Relaxed structures from a DFT study of Zr on Hf's site at the I2 stacking fault on (0001) in Hf (P63/mmc)

They can include metastable forms and reference structures, such as a clean host or a free molecule. Learned potentials proposed many of the starting structures, and made any amorphous part.

A guest at one site (Hf119Zr), relaxed in r2SCAN:
120
Lattice="9.5955 -5.54 0 0 11.08 0 -1.5993 -0.9233 25.3368" pbc="T T T"
Hf 6.397 -3.692 2.475
Hf 1.6 -0.922 2.472
Hf 4.799 -0.924 2.475
Hf 7.999 -0.922 2.475
Hf 0.001 1.846 2.472
Hf 3.201 1.848 2.475
Hf 6.397 1.848 2.475
Hf 1.599 4.618 2.475
Hf 4.799 4.616 2.475
Hf 7.999 4.618 2.472
Hf 0.001 7.386 2.475
Hf 3.201 7.388 2.475
Hf 4.798 -2.771 4.995
Hf 7.995 -2.77 4.992
Hf -0.001 -0.001 4.996
Hf 3.198 0 4.992
Hf 6.396 -0.001 4.991
Hf 1.599 2.77 4.992
Hf 4.796 2.769 4.995
Hf 7.995 2.769 4.992
Hf -0.001 5.54 4.995
Hf 3.198 5.54 4.991
Hf 6.396 5.54 4.992
Hf 1.598 8.309 4.992
Hf 6.404 -3.696 7.531
Hf 1.609 -0.928 7.518
Hf 4.801 -0.922 7.528
Hf 7.996 -0.921 7.528
Hf 3.193 1.844 7.531
Hf 6.398 1.845 7.528
Hf 0.001 1.857 7.518
Hf 1.602 4.619 7.528
Hf 4.797 4.618 7.528
Hf 7.989 4.612 7.518
Hf 0.001 7.394 7.531
Hf 3.2 7.385 7.528
Hf 4.799 -2.771 10.071
Hf 7.988 -2.756 10.074
Zr -0.001 0 10.072
Hf 3.214 -0.001 10.074
Hf 6.396 0 10.073
Hf 1.606 2.784 10.074
Hf 4.795 2.769 10.071
Hf 7.987 2.756 10.074
Hf -0.001 5.541 10.071
Hf 3.198 5.54 10.073
Hf 6.38 5.539 10.074
Hf 1.607 8.296 10.074
Hf 7.99 -4.612 12.649
Hf 3.195 -1.844 12.635
Hf 6.396 -1.848 12.64
Hf 1.607 0.928 12.649
Hf 4.798 0.926 12.64
Hf 7.999 0.923 12.64
Hf 0.001 3.688 12.635
Hf 3.201 3.692 12.64
Hf 6.402 3.696 12.635
Hf 1.598 6.463 12.64
Hf 4.799 6.466 12.64
Hf 0.001 9.225 12.649
Hf 6.394 -3.693 15.186
Hf 1.599 -0.924 15.183
Hf 4.795 -0.923 15.184
Hf 7.995 -0.926 15.184
Hf -0.001 1.847 15.183
Hf 3.199 1.847 15.186
Hf 6.397 1.847 15.183
Hf 1.598 4.614 15.184
Hf 4.798 4.617 15.183
Hf 7.995 4.616 15.183
Hf -0.001 7.384 15.186
Hf 3.196 7.387 15.184
Hf 7.997 -4.616 17.721
Hf 3.199 -1.846 17.718
Hf 6.398 -1.846 17.719
Hf 1.6 0.924 17.721
Hf 4.799 0.924 17.719
Hf 7.997 0.923 17.719
Hf 0.001 3.694 17.718
Hf 3.2 3.694 17.719
Hf 6.398 3.694 17.718
Hf 1.601 6.463 17.719
Hf 4.798 6.464 17.719
Hf 0.001 9.234 17.721
Hf 6.396 -3.694 20.237
Hf 1.598 -0.924 20.236
Hf 4.797 -0.924 20.237
Hf 7.995 -0.924 20.237
Hf -0.001 1.846 20.236
Hf 3.197 1.846 20.237
Hf 6.396 1.846 20.237
Hf 1.598 4.616 20.237
Hf 4.797 4.616 20.237
Hf 7.995 4.616 20.237
Hf -0.001 7.386 20.237
Hf 3.197 7.386 20.237
Hf 7.997 -4.616 22.765
Hf 3.199 -1.846 22.765
Hf 6.398 -1.846 22.765
Hf 1.6 0.924 22.765
Hf 4.799 0.924 22.765
Hf 7.997 0.924 22.765
Hf 0.001 3.694 22.765
Hf 3.199 3.694 22.765
Hf 6.398 3.694 22.764
Hf 1.6 6.464 22.765
Hf 4.799 6.464 22.765
Hf 0.001 9.234 22.765
Hf 6.396 -3.694 25.284
Hf 1.599 -0.924 25.283
Hf 4.797 -0.924 25.283
Hf 7.995 -0.924 25.283
Hf -0.001 1.846 25.283
Hf 3.198 1.846 25.283
Hf 6.396 1.846 25.283
Hf 1.599 4.616 25.283
Hf 4.797 4.616 25.283
Hf 7.995 4.616 25.283
Hf -0.001 7.386 25.284
Hf 3.198 7.386 25.283

A guest at one site (Hf119Zr), relaxed in r2SCAN:
120
Lattice="9.5955 -5.54 0 0 11.08 0 -1.5993 -0.9233 25.3368" pbc="T T T"
Hf 6.398 -3.693 2.473
Hf 1.599 -0.924 2.472
Hf 4.8 -0.924 2.472
Hf 7.997 -0.923 2.476
Hf -0.001 1.847 2.472
Hf 3.2 1.847 2.476
Hf 6.4 1.847 2.473
Hf 1.6 4.619 2.472
Hf 4.799 4.619 2.473
Hf 7.998 4.617 2.476
Hf 0.001 7.387 2.473
Hf 3.2 7.387 2.476
Hf 4.798 -2.773 4.993
Hf 7.993 -2.771 4.993
Hf 0.004 0.002 4.994
Hf 3.198 -0.009 4.982
Hf 6.391 0.002 4.994
Hf 1.591 2.774 4.982
Hf 4.804 2.774 4.982
Hf 7.998 2.77 4.993
Hf -0.002 5.541 4.993
Hf 3.198 5.534 4.994
Hf 6.397 5.541 4.993
Hf 1.597 8.307 4.993
Hf 6.398 -3.693 7.529
Hf 1.6 -0.932 7.53
Hf 4.799 -0.932 7.53
Hf 7.994 -0.921 7.527
Zr 3.2 1.847 7.528
Hf -0.007 1.851 7.53
Hf 6.406 1.851 7.53
Hf 1.593 4.622 7.53
Hf 4.806 4.622 7.53
Hf 8.001 4.619 7.527
Hf 0.001 7.387 7.529
Hf 3.2 7.384 7.527
Hf 4.795 -2.773 10.073
Hf 7.995 -2.767 10.073
Hf 0.003 0.002 10.071
Hf 3.198 -0.01 10.085
Hf 6.393 0.002 10.071
Hf 1.59 2.774 10.085
Hf 4.806 2.775 10.085
Hf 7.996 2.773 10.073
Hf -0.004 5.539 10.073
Hf 3.198 5.535 10.071
Hf 6.399 5.539 10.073
Hf 1.601 8.307 10.073
Hf 7.999 -4.615 12.639
Hf 3.199 -1.849 12.642
Hf 6.395 -1.845 12.639
Hf 1.6 0.924 12.642
Hf 4.799 0.924 12.642
Hf 7.995 0.925 12.639
Hf -0.001 3.695 12.642
Hf 3.199 3.694 12.642
Hf 6.4 3.695 12.642
Hf 1.599 6.461 12.639
Hf 4.799 6.461 12.639
Hf 0.003 9.235 12.639
Hf 6.396 -3.694 15.182
Hf 1.599 -0.924 15.185
Hf 4.797 -0.924 15.185
Hf 7.994 -0.923 15.184
Hf -0.001 1.847 15.185
Hf 3.198 1.846 15.186
Hf 6.396 1.847 15.185
Hf 1.598 4.616 15.185
Hf 4.797 4.616 15.185
Hf 7.997 4.617 15.184
Hf -0.001 7.386 15.182
Hf 3.198 7.385 15.184
Hf 7.997 -4.616 17.719
Hf 3.199 -1.846 17.719
Hf 6.398 -1.846 17.718
Hf 1.6 0.924 17.719
Hf 4.799 0.924 17.719
Hf 7.998 0.924 17.719
Hf 0.001 3.694 17.719
Hf 3.199 3.694 17.719
Hf 6.398 3.694 17.719
Hf 1.6 6.464 17.718
Hf 4.799 6.464 17.719
Hf 0.001 9.234 17.719
Hf 6.396 -3.694 20.236
Hf 1.598 -0.924 20.236
Hf 4.797 -0.924 20.237
Hf 7.995 -0.924 20.236
Hf -0.001 1.846 20.236
Hf 3.197 1.846 20.236
Hf 6.396 1.846 20.237
Hf 1.598 4.616 20.237
Hf 4.797 4.616 20.237
Hf 7.995 4.616 20.237
Hf -0.001 7.386 20.236
Hf 3.198 7.386 20.236
Hf 7.997 -4.616 22.764
Hf 3.199 -1.846 22.765
Hf 6.398 -1.846 22.764
Hf 1.6 0.924 22.764
Hf 4.799 0.924 22.764
Hf 7.997 0.924 22.764
Hf 0.001 3.694 22.765
Hf 3.199 3.694 22.764
Hf 6.398 3.694 22.764
Hf 1.6 6.464 22.764
Hf 4.799 6.464 22.764
Hf 0.001 9.234 22.764
Hf 6.396 -3.692 25.283
Hf 1.598 -0.923 25.281
Hf 4.798 -0.924 25.282
Hf 7.994 -0.924 25.283
Hf 0 1.846 25.281
Hf 3.197 1.846 25.281
Hf 6.396 1.847 25.283
Hf 1.599 4.617 25.282
Hf 4.798 4.616 25.283
Hf 7.994 4.616 25.282
Hf 0 7.385 25.283
Hf 3.197 7.386 25.283

A guest at one site (Hf119Zr), relaxed in r2SCAN:
120
Lattice="9.5955 -5.54 0 0 11.08 0 -1.5993 -0.9233 25.3368" pbc="T T T"
Hf 6.398 -3.693 2.475
Hf 1.598 -0.932 2.475
Hf 4.801 -0.932 2.475
Hf 7.995 -0.921 2.475
Zr 3.2 1.847 2.475
Hf -0.009 1.85 2.475
Hf 6.408 1.85 2.475
Hf 1.593 4.624 2.475
Hf 4.806 4.624 2.475
Hf 8 4.619 2.475
Hf 0.001 7.387 2.475
Hf 3.2 7.384 2.475
Hf 4.797 -2.774 4.994
Hf 7.992 -2.769 4.994
Hf 0.003 0.002 4.993
Hf 3.198 -0.009 5.004
Hf 6.392 0.002 4.993
Hf 1.591 2.774 5.004
Hf 4.804 2.774 5.004
Hf 7.998 2.771 4.994
Hf -0.004 5.541 4.994
Hf 3.198 5.535 4.993
Hf 6.399 5.541 4.994
Hf 1.598 8.306 4.994
Hf 6.398 -3.693 7.531
Hf 1.599 -0.924 7.53
Hf 4.8 -0.924 7.53
Hf 7.997 -0.923 7.529
Hf -0.001 1.847 7.53
Hf 3.199 1.847 7.527
Hf 6.4 1.846 7.53
Hf 1.6 4.619 7.53
Hf 4.799 4.619 7.53
Hf 7.997 4.617 7.529
Hf 0.001 7.387 7.531
Hf 3.199 7.387 7.529
Hf 4.797 -2.77 10.073
Hf 7.996 -2.77 10.073
Hf -0.001 -0.001 10.074
Hf 3.198 0 10.075
Hf 6.397 -0.001 10.074
Hf 1.599 2.769 10.075
Hf 4.797 2.769 10.075
Hf 7.995 2.77 10.073
Hf -0.001 5.539 10.073
Hf 3.198 5.54 10.074
Hf 6.396 5.539 10.073
Hf 1.599 8.31 10.073
Hf 7.997 -4.616 12.64
Hf 3.199 -1.846 12.64
Hf 6.398 -1.846 12.64
Hf 1.6 0.924 12.639
Hf 4.798 0.924 12.639
Hf 7.997 0.924 12.64
Hf 0.001 3.694 12.64
Hf 3.199 3.693 12.639
Hf 6.398 3.694 12.639
Hf 1.6 6.463 12.64
Hf 4.799 6.464 12.64
Hf 0.001 9.234 12.64
Hf 6.396 -3.694 15.183
Hf 1.598 -0.924 15.183
Hf 4.797 -0.924 15.183
Hf 7.995 -0.924 15.183
Hf -0.001 1.846 15.183
Hf 3.198 1.846 15.183
Hf 6.396 1.846 15.183
Hf 1.598 4.616 15.183
Hf 4.797 4.616 15.183
Hf 7.995 4.616 15.183
Hf -0.001 7.386 15.183
Hf 3.198 7.386 15.183
Hf 7.997 -4.616 17.718
Hf 3.2 -1.846 17.718
Hf 6.398 -1.846 17.717
Hf 1.6 0.924 17.718
Hf 4.799 0.924 17.718
Hf 7.997 0.924 17.718
Hf 0.001 3.694 17.718
Hf 3.199 3.694 17.718
Hf 6.398 3.694 17.717
Hf 1.6 6.464 17.717
Hf 4.799 6.464 17.718
Hf 0.001 9.234 17.718
Hf 6.396 -3.693 20.236
Hf 1.598 -0.923 20.235
Hf 4.798 -0.924 20.235
Hf 7.994 -0.924 20.236
Hf 0 1.846 20.235
Hf 3.197 1.846 20.235
Hf 6.396 1.847 20.236
Hf 1.598 4.617 20.235
Hf 4.798 4.615 20.236
Hf 7.994 4.615 20.235
Hf 0 7.385 20.236
Hf 3.197 7.386 20.236
Hf 7.995 -4.617 22.762
Hf 3.201 -1.847 22.762
Hf 6.398 -1.846 22.765
Hf 1.6 0.924 22.766
Hf 4.8 0.923 22.762
Hf 7.997 0.924 22.762
Hf 0 3.696 22.762
Hf 3.2 3.695 22.762
Hf 6.398 3.694 22.765
Hf 1.6 6.464 22.765
Hf 4.799 6.464 22.762
Hf -0.001 9.233 22.762
Hf 6.393 -3.693 25.282
Hf -1.596 -0.921 25.284
Hf 1.599 -0.933 25.274
Hf 4.793 -0.921 25.284
Hf 7.993 -0.922 25.282
Hf 6.399 1.847 25.282
Hf -0.008 1.851 25.274
Hf 3.205 1.851 25.274
Hf 1.599 4.611 25.284
Hf 4.799 4.618 25.282
Hf -0.001 7.383 25.282
Hf 3.198 7.383 25.282

A guest at one site (Hf119Zr), relaxed in r2SCAN:
120
Lattice="9.5955 -5.54 0 0 11.08 0 -1.5993 -0.9233 25.3368" pbc="T T T"
Hf 6.402 -3.695 2.475
Hf 1.608 -0.927 2.485
Hf 4.802 -0.924 2.476
Hf 7.997 -0.92 2.476
Hf 3.195 1.845 2.475
Hf 6.396 1.845 2.476
Hf 0.001 1.856 2.485
Hf 1.601 4.62 2.476
Hf 4.796 4.616 2.476
Hf 7.99 4.613 2.485
Hf 0.001 7.392 2.475
Hf 3.202 7.385 2.476
Hf 4.797 -2.771 4.993
Hf 7.994 -2.769 4.995
Hf -0.001 -0.001 4.992
Hf 3.199 0 4.995
Hf 6.396 -0.001 4.996
Hf 1.6 2.771 4.995
Hf 4.796 2.769 4.993
Hf 7.995 2.768 4.995
Hf -0.001 5.54 4.993
Hf 3.198 5.539 4.996
Hf 6.394 5.54 4.995
Hf 1.599 8.308 4.995
Hf 6.397 -3.692 7.53
Hf 1.599 -0.922 7.531
Hf 4.799 -0.924 7.529
Hf 7.998 -0.922 7.529
Hf 0.001 1.846 7.531
Hf 3.2 1.848 7.53
Hf 6.397 1.848 7.529
Hf 1.599 4.618 7.529
Hf 4.799 4.616 7.529
Hf 7.998 4.618 7.531
Hf 0.001 7.386 7.53
Hf 3.2 7.388 7.529
Hf 4.797 -2.77 10.073
Hf 7.996 -2.771 10.073
Hf -0.001 0 10.073
Hf 3.198 0 10.073
Hf 6.396 0 10.073
Hf 1.598 2.769 10.073
Hf 4.798 2.77 10.074
Hf 7.996 2.77 10.073
Hf -0.001 5.539 10.073
Hf 3.198 5.54 10.073
Hf 6.397 5.54 10.073
Hf 1.598 8.31 10.073
Hf 7.997 -4.616 12.639
Hf 3.199 -1.846 12.639
Hf 6.398 -1.846 12.639
Hf 1.6 0.924 12.639
Hf 4.799 0.924 12.639
Hf 7.997 0.924 12.639
Hf 0.001 3.694 12.639
Hf 3.199 3.694 12.639
Hf 6.398 3.694 12.639
Hf 1.6 6.464 12.639
Hf 4.799 6.464 12.639
Hf 0.001 9.233 12.639
Hf 6.396 -3.694 15.183
Hf 1.598 -0.924 15.183
Hf 4.797 -0.924 15.183
Hf 7.995 -0.924 15.182
Hf -0.001 1.846 15.183
Hf 3.198 1.846 15.182
Hf 6.396 1.846 15.183
Hf 1.598 4.616 15.183
Hf 4.797 4.616 15.183
Hf 7.995 4.616 15.183
Hf -0.001 7.386 15.183
Hf 3.198 7.386 15.182
Hf 7.997 -4.617 17.717
Hf 3.2 -1.847 17.717
Hf 6.399 -1.845 17.717
Hf 1.601 0.925 17.717
Hf 4.798 0.925 17.717
Hf 7.997 0.923 17.717
Hf 0 3.694 17.717
Hf 3.2 3.693 17.717
Hf 6.399 3.694 17.716
Hf 1.601 6.464 17.717
Hf 4.798 6.464 17.717
Hf 0 9.234 17.717
Hf 6.394 -3.693 20.234
Hf 1.6 -0.923 20.234
Hf 4.797 -0.924 20.234
Hf 7.995 -0.924 20.237
Hf 0 1.847 20.234
Hf 3.197 1.846 20.237
Hf 6.396 1.844 20.234
Hf 1.598 4.616 20.234
Hf 4.795 4.617 20.234
Hf 7.995 4.616 20.238
Hf -0.001 7.384 20.234
Hf 3.198 7.386 20.237
Hf 7.997 -4.607 22.755
Hf 3.202 -1.847 22.764
Hf 6.397 -1.843 22.764
Hf 1.595 0.921 22.765
Hf 4.796 0.922 22.764
Hf 7.997 0.929 22.765
Hf 0.001 3.697 22.764
Hf 3.196 3.693 22.764
Hf 6.39 3.689 22.755
Hf 1.602 6.462 22.764
Hf 4.803 6.461 22.765
Hf 0.008 9.229 22.755
Hf 6.394 -3.684 25.284
Hf 1.608 -0.927 25.283
Hf 4.797 -0.924 25.284
Hf 7.995 -0.921 25.284
Hf 3.195 1.845 25.284
Hf 6.389 1.839 25.284
Hf 0.002 1.856 25.283
Hf 1.598 4.616 25.284
Hf 4.787 4.613 25.284
Zr 7.995 4.616 25.283
Hf 0.006 7.379 25.284
Hf 3.2 7.385 25.284
